Relaxed surfaces of Rb3CaIO6 (R-3c)

Miller indices refer to the conventional cell with roughly a = 10.9 Å, c = 11.9 Å. A slab's termination, or an adsorbate's site, needn't be the most stable one. Unless it was free, the lattice is the bulk crystal's, which may come from another functional.

A (22-43) slab (10 Ca, 10 I, 60 O and 30 Rb atoms), relaxed in r2SCAN with the first 44 atoms held:
110
Lattice="10.0695 0 0 4.2022 17.8901 0 0 0 26.9791" pbc="T T F"
I 12.607 14.042 11.538
Ca 5.263 8.331 12.097
O 10.926 13.377 12.139
O 2.994 7.7 12.32
Rb 11.947 10.523 12.302
O 7.532 7.747 12.423
O 6.308 3.51 12.555
O 8.949 4.263 12.603
Rb 3.613 4.673 12.554
O 6.611 10.214 12.577
Rb 9.881 16.265 12.554
O 7.027 0.976 12.709
I 7.988 2.62 12.656
O 3.498 12.915 12.736
Rb 2.294 0.567 12.759
O 9.669 1.729 12.757
Rb 10.297 6.865 12.759
O 12.647 15.383 12.889
Rb 8.232 12.607 13.01
O 7.115 15.43 12.993
O 9.252 9.753 13.173
Ca 4.846 14.799 13.215
I 7.572 9.088 13.774
Ca 10.297 3.377 14.334
O 5.891 8.424 14.376
Rb 6.912 5.569 14.539
O 8.028 2.746 14.556
O 2.497 2.793 14.66
O 1.576 5.261 14.813
Rb 4.846 11.311 14.79
O 5.475 16.447 14.792
O 8.117 17.2 14.84
Rb 12.85 17.609 14.79
O 6.195 13.913 14.945
I 7.156 15.556 14.893
Rb 5.263 1.911 14.995
O 8.533 7.962 14.972
Rb 11.531 13.503 14.995
O 8.836 14.666 14.994
O 7.612 10.429 15.126
Rb 3.197 7.653 15.247
O 12.15 10.476 15.229
O 4.218 4.799 15.41
Ca 9.881 9.845 15.452
Rb 6.962 15.666 6.45
O 6.438 13.281 7.76
O 8.902 14.071 7.988
O 7.559 17.496 8.096
O 2.374 2.193 8.216
O 8.616 6.228 8.206
Rb 6.008 8.155 8.184
O 7.138 10.835 8.32
O 9.646 11.641 8.308
Rb 12.307 10.487 8.409
I 7.963 12.469 8.354
Rb 10.196 17.001 8.399
O 2.92 7.545 8.49
Rb 3.916 4.369 8.569
O 4.999 1.686 8.742
Ca 10.654 6.9 8.755
O 8.556 7.425 9.057
I 3.277 1.031 9.316
Ca 10.376 13.416 9.774
O 1.696 0.373 10.086
Rb 6.759 15.598 10.092
Rb 10.693 3.102 10.226
O 12.52 12.675 10.202
O 7.993 12.769 10.167
O 11.378 8.542 10.308
O 1.965 5.984 10.404
I 2.966 7.601 10.388
O 3.952 9.247 10.37
Rb 8.741 9.639 10.421
Rb 5.153 11.864 10.412
O 11.65 15.197 10.359
O 4.64 6.698 10.471
Rb 7.324 5.415 10.572
O 8.543 17.819 10.58
O 3.404 2.418 10.717
O 7.959 2.492 10.774
Rb 13.361 17.602 10.757
Ca 5.637 1.837 10.945
O 4.216 14.672 10.953
I 2.541 4.129 16.022
O 0.835 3.487 16.61
Rb 7.924 12.696 16.741
Ca 9.351 16.358 16.711
O 7.173 15.622 16.794
Rb 1.861 0.726 16.865
O 10.525 11.587 16.983
O 11.843 15.655 16.977
Rb 6.59 8.049 17.09
I 12.134 10.586 17.133
Rb 4.5 15.055 17.104
O 6.611 0.316 17.18
O 3.511 2.969 17.161
Rb 10.038 6.282 17.21
O 11.18 9.001 17.17
O 3.16 12.226 17.187
O 2.615 5.48 17.339
O 3.788 9.704 17.294
Rb 8.273 2.895 17.381
O 6.877 5.424 17.481
Ca 4.873 4.79 17.649
O 13.469 17.694 17.652
I 11.786 17.045 18.256
O 10.122 16.146 18.826
Ca 4.182 11.113 18.862
Rb 11.064 13.511 18.937
O 12.159 10.781 19.042

A (10-14) slab (8 Ca, 8 I, 48 O and 24 Rb atoms), relaxed in r2SCAN with the first 34 atoms held:
88
Lattice="10.8701 0 0 0 13.1548 0 0 0 26.8913" pbc="T T F"
O 6.955 1.082 11.535
O 3.916 7.66 11.535
Rb 1.913 0.764 11.601
Rb 8.957 7.341 11.601
O 4.582 2.184 11.88
O 6.288 8.761 11.88
I 5.435 0.637 12.593
Ca 0 3.926 12.593
Rb 7.043 3.926 12.593
I 5.435 7.215 12.593
Ca 0 10.503 12.593
Rb 3.827 10.503 12.593
O 4.582 5.668 13.306
O 6.288 12.246 13.306
Rb 8.957 0.511 13.585
Rb 1.913 7.088 13.585
O 3.916 0.192 13.652
O 6.955 6.77 13.652
O 0.666 2.077 13.91
O 10.204 8.655 13.91
O 6.101 1.602 14.094
O 4.769 8.179 14.094
Rb 3.522 3.169 14.419
O 9.351 3.487 14.352
Rb 7.349 9.746 14.419
O 1.519 10.064 14.352
O 0.853 4.588 14.698
O 10.017 11.166 14.698
I 0 3.042 15.411
Ca 5.435 6.331 15.411
Rb 9.262 6.331 15.411
I 0 9.62 15.411
Rb 1.608 12.908 15.411
Ca 5.435 12.908 15.411
Rb 1.718 2.671 7.896
Rb 9.152 9.248 7.896
O 5.86 2.61 7.967
O 5.01 9.188 7.967
O 10.137 3.799 8.443
O 0.733 10.377 8.443
Rb 7.574 4.791 8.578
Rb 3.296 11.368 8.578
O 4.918 3.348 8.738
O 5.952 9.925 8.738
O 1.488 5.286 8.907
O 9.382 11.863 8.907
O 9.887 6.386 9.243
O 0.983 12.963 9.243
Rb 9.453 1.432 9.704
Rb 1.417 8.009 9.704
Ca 5.461 1.502 9.813
I 10.804 4.86 9.811
Ca 5.409 8.08 9.813
I 0.066 11.437 9.811
O 0.84 3.282 10.59
O 10.03 9.86 10.59
Rb 3.463 4.693 10.728
Rb 7.407 11.27 10.728
O 9.298 4.345 10.96
O 1.572 10.923 10.96
O 6.1 6.248 11.107
O 4.77 12.825 11.107
O 0.591 5.8 11.429
O 10.279 12.378 11.429
O 10.02 1.511 16.259
O 0.85 8.088 16.259
Rb 7.349 2.888 16.406
Rb 3.522 9.466 16.406
O 1.495 2.608 16.599
O 9.375 9.185 16.599
O 4.627 4.454 16.817
O 6.244 11.032 16.817
O 10.215 4.043 16.933
O 0.655 10.62 16.933
Rb 1.965 5.61 17.007
Rb 8.905 12.187 17.007
O 6.968 5.872 17.26
O 3.902 12.449 17.26
O 6.311 0.425 17.412
O 4.559 7.003 17.412
Rb 4.105 2.058 18.233
Ca 10.778 2.371 18.168
I 5.456 5.383 18.235
Rb 6.765 8.635 18.233
Ca 0.092 8.949 18.168
I 5.414 11.96 18.235
O 6.152 3.792 18.9
O 4.718 10.369 18.9
